Relaxed structures: ZnS0.3125Te0.6875/Hg0.125Zn0.6875Cd0.0625Mg0.125S0.9375Se0.0625 on GaAs(001)

Each layer is strained to the substrate's lattice, and an alloy is one quasirandom cell.

Bulk Hg0.125Zn0.6875Cd0.0625Mg0.125S0.9375Se0.0625, strained in its (001) plane (1 Cd, 2 Hg, 2 Mg, 15 S, 1 Se and 11 Zn atoms), relaxed in r2SCAN+rVV10:
32
Lattice="7.9917 0 0 0 7.9917 0 0 0 10.6711" pbc="T T T"
Hg 4.041 0.038 0.628
Zn 7.919 0.024 0.64
Zn 4.06 3.97 0.622
Zn 7.945 3.979 0.641
S 2.013 4.043 1.79
S 1.859 7.928 1.931
S 5.997 3.973 1.991
S 6.101 0.016 2.119
Zn 6.017 2.032 3.335
Mg 2.054 5.94 3.301
Zn 5.972 5.955 3.315
Hg 1.969 2.04 3.366
S 4.137 2.051 4.706
S 4.064 5.929 4.685
S 7.846 2.006 4.779
Se 7.952 5.99 4.751
Mg 4.051 0.001 6.03
Zn 4.061 3.98 6.02
Zn 7.939 0.069 6.094
Zn 7.953 3.936 6.073
S 2.007 3.878 7.225
S 1.951 0.127 7.304
S 6.005 3.994 7.372
S 6.039 0.003 7.457
Zn 1.964 2.031 8.664
Zn 6.022 2.027 8.671
Cd 1.938 5.972 8.651
Zn 6.024 5.966 8.665
S 3.998 2.126 9.869
S 7.978 2.009 10
S 4.105 5.868 9.953
S 7.856 5.993 10.09

A superlattice of the two layers (1 Cd, 4 Hg, 3 Mg, 31 S, 2 Se, 15 Te and 40 Zn atoms), relaxed in r2SCAN:
96
Lattice="7.9917 0 0 0 7.9917 0 0 0 34.2929" pbc="T T T"
Zn 4.032 4.016 0.77
Zn 7.959 3.966 0.802
Zn 3.909 7.972 0.941
Zn 0.092 7.975 0.956
Te 1.997 4.016 2.358
S 1.987 7.953 2.368
Te 5.999 4.035 2.452
Te 6.004 7.958 2.505
Zn 1.876 1.845 3.767
Zn 1.977 6.12 3.906
Zn 6.163 2.029 4.035
Zn 5.982 5.968 4.169
S 0.097 2.018 5.331
Te 3.935 2.002 5.347
S 0.063 5.994 5.337
S 3.909 5.963 5.333
Zn 0.034 0.014 6.582
Zn 0.141 4.019 6.702
Zn 3.968 7.813 6.715
Zn 3.812 4.138 6.833
Te 6.024 7.968 8.237
S 1.95 4.036 8.25
Te 6.003 4.018 8.266
Te 1.966 7.983 8.295
Zn 1.978 2.189 9.7
Zn 1.985 5.836 9.743
Zn 5.967 1.969 9.873
Zn 6.009 6.022 9.915
Te 0.036 1.975 11.435
Te 3.917 1.975 11.447
Te 0.06 6.02 11.447
Te 3.942 5.998 11.468
Zn 7.963 4.01 12.994
Zn 3.98 3.972 13.066
Zn 0.194 7.972 13.147
Zn 3.781 7.99 13.178
Te 1.937 4.002 14.644
Te 6.016 4.014 14.642
Te 6.008 7.961 14.583
S 1.959 7.949 14.694
Zn 1.8 1.85 16.087
Zn 6.204 1.969 16.191
Zn 1.97 6.087 16.212
Zn 6.007 6.01 16.3
Te 3.98 2.069 17.486
S 3.98 5.922 17.49
S 0.022 1.957 17.639
S 7.989 6.031 17.588
Zn 7.981 4.026 18.886
Zn 4.015 4.146 19.008
Zn 7.962 7.963 18.965
Hg 4.046 7.905 19.121
S 1.973 4.095 20.173
S 6.03 4.035 20.292
S 1.83 7.897 20.362
S 6.167 7.979 20.495
Hg 1.976 2.06 21.713
Zn 6.035 2.063 21.651
Mg 2.031 5.938 21.737
Zn 6.022 5.952 21.71
S 4.157 2.06 23.047
S 7.849 2.015 23.145
S 4.084 5.932 23.062
Se 7.956 5.981 23.192
Mg 4.056 0.015 24.4
Zn 4.076 3.976 24.395
Zn 7.948 0.086 24.489
Zn 7.962 3.913 24.484
S 2.025 3.873 25.623
S 1.966 0.127 25.704
S 6.037 0.008 25.848
S 6.006 3.988 25.77
Zn 1.97 2.032 27.07
Zn 6.022 2.026 27.076
Cd 1.948 5.965 27.065
Zn 6.026 5.965 27.062
S 4.005 2.138 28.283
S 7.976 2.018 28.412
S 4.118 5.855 28.374
S 7.854 5.98 28.506
Hg 4.056 0.043 29.69
Zn 7.918 0.026 29.715
Zn 4.077 3.965 29.738
Zn 7.917 3.974 29.761
S 2.015 4.041 30.891
S 1.869 7.946 30.983
S 6.101 0.029 31.202
S 5.98 3.953 31.162
Mg 2.08 5.974 32.346
Zn 5.957 6.002 32.425
Hg 1.985 2.034 32.453
Zn 6.011 1.974 32.52
S 4.042 6.03 33.808
Se 7.984 6.003 33.78
S 4.096 1.96 33.899
S 7.891 1.953 33.927
